Relaxed crystal structures

ScInSe3 (Cmc21), relaxed in HSE06+D3:
{"group": "Cmc2_1", "cell": {"a": 3.848, "b": 18.66, "c": 6.754}, "sites": [["Sc", "4a", 0, 0.1654, 0], ["In", "4a", 0, 0.3635, 0.0132], ["Se", "4a", 0, 0.0801, 0.3128], ["Se", "4a", 0, 0.2452, 0.6566], ["Se", "4a", 0, 0.4167, 0.3631]]}

YInSe3 (Cmc21), relaxed in HSE06+D3:
{"group": "Cmc2_1", "cell": {"a": 3.962, "b": 19.183, "c": 6.99}, "sites": [["Y", "4a", 0, 0.1649, 0], ["In", "4a", 0, 0.3684, 0.0218], ["Se", "4a", 0, 0.0805, 0.3278], ["Se", "4a", 0, 0.2399, 0.6423], ["Se", "4a", 0, 0.4217, 0.3573]]}

ScInS3 (Cmc21), relaxed in HSE06+D3:
{"group": "Cmc2_1", "cell": {"a": 3.701, "b": 17.798, "c": 6.498}, "sites": [["Sc", "4a", 0, 0.1646, 0], ["In", "4a", 0, 0.3649, 0.0131], ["S", "4a", 0, 0.0821, 0.3135], ["S", "4a", 0, 0.2448, 0.6547], ["S", "4a", 0, 0.4146, 0.3623]]}

ScGaS3 (Cmc21), relaxed in HSE06+D3:
{"group": "Cmc2_1", "cell": {"a": 3.549, "b": 17.812, "c": 6.348}, "sites": [["Sc", "4a", 0, 0.1697, 0], ["Ga", "4a", 0, 0.3714, 0.0254], ["S", "4a", 0, 0.0873, 0.3321], ["S", "4a", 0, 0.2404, 0.6447], ["S", "4a", 0, 0.4152, 0.3545]]}

ScInTe3 (Cmc21), relaxed in HSE06+D3:
{"group": "Cmc2_1", "cell": {"a": 4.111, "b": 19.997, "c": 7.261}, "sites": [["Sc", "4a", 0, 0.1681, 0], ["In", "4a", 0, 0.3644, 0.0185], ["Te", "4a", 0, 0.0794, 0.3104], ["Te", "4a", 0, 0.2443, 0.6574], ["Te", "4a", 0, 0.4193, 0.3681]]}

YInTe3 (Cmc21), relaxed in HSE06+D3:
{"group": "Cmc2_1", "cell": {"a": 4.217, "b": 20.605, "c": 7.458}, "sites": [["Y", "4a", 0, 0.1661, 0], ["In", "4a", 0, 0.3672, 0.0258], ["Te", "4a", 0, 0.0796, 0.3271], ["Te", "4a", 0, 0.2402, 0.6459], ["Te", "4a", 0, 0.4245, 0.3618]]}

ScInS3 (Cmc21), relaxed in r2SCAN+rVV10:
{"group": "Cmc2_1", "cell": {"a": 3.731, "b": 18.263, "c": 6.579}, "sites": [["Sc", "4a", 0, 0.1646, 0], ["In", "4a", 0, 0.3611, 0.0127], ["S", "4a", 0, 0.0853, 0.3157], ["S", "4a", 0, 0.2454, 0.6551], ["S", "4a", 0, 0.4118, 0.3592]]}
